Relaxed surfaces of Ru3TaTiSr6O18 (R3)

Miller indices refer to the conventional cell with roughly a = 5.6 Å, c = 40.9 Å. A slab's termination, or an adsorbate's site, needn't be the most stable one. Unless it was free, the lattice is the bulk crystal's, which may come from another functional.

A (0001) slab (36 O, 6 Ru, 12 Sr, 2 Ta and 2 Ti atoms), relaxed in r2SCAN with the first 20 atoms held:
58
Lattice="5.5824 0 0 -0.0012 9.664 0 0 0 27.4511" pbc="T T F"
Sr 2.794 1.605 12.45
Sr 0.002 6.437 12.45
O 0.178 1.608 12.601
O 4.103 3.854 12.604
O 1.292 4.164 12.588
O 2.968 6.44 12.601
O 1.311 8.686 12.604
O 4.083 8.996 12.588
Ru 0.002 3.213 13.628
Ru 2.793 8.045 13.628
O 4.288 2.25 14.792
O 1.497 2.569 14.775
Sr 2.794 4.823 14.783
O 5.406 4.828 14.775
O 1.496 7.082 14.792
O 4.288 7.401 14.775
Sr 0.002 9.655 14.783
O 2.614 9.66 14.775
Ta 2.793 1.6 16.007
Ta 0.001 6.432 16.007
Sr 2.795 4.829 7.959
Sr 0.003 9.661 7.959
O 3.076 0.049 8.098
O 1.3 2.143 8.104
O 4.01 2.632 8.096
O 0.284 4.881 8.098
O 4.09 6.975 8.104
O 1.219 7.463 8.096
Ru 2.798 1.611 9.008
Ru 0.006 6.443 9.008
Sr 0.006 3.221 9.99
Sr 2.796 8.053 9.99
O 1.488 0.591 10.349
O 4.335 0.98 10.34
O 2.576 3.254 10.335
O 4.279 5.424 10.349
O 1.543 5.812 10.34
O 5.367 8.086 10.335
Ti 0.006 -0.001 11.275
Ti 2.796 4.831 11.275
O 4.046 0.595 17.069
O 1.288 1.012 17.056
O 3.028 3.188 17.073
O 1.254 5.427 17.069
O 4.079 5.843 17.057
O 0.237 8.02 17.072
Sr 0 3.21 17.424
Sr 2.791 8.042 17.424
Ru 2.79 4.82 18.402
Ru -0.001 9.652 18.402
O 5.289 1.551 19.309
O 1.586 3.787 19.314
O 4.294 4.299 19.306
O 2.498 6.383 19.31
O 4.379 8.617 19.314
O 1.504 9.133 19.305
Sr 2.794 1.603 19.473
Sr 0.002 6.432 19.473
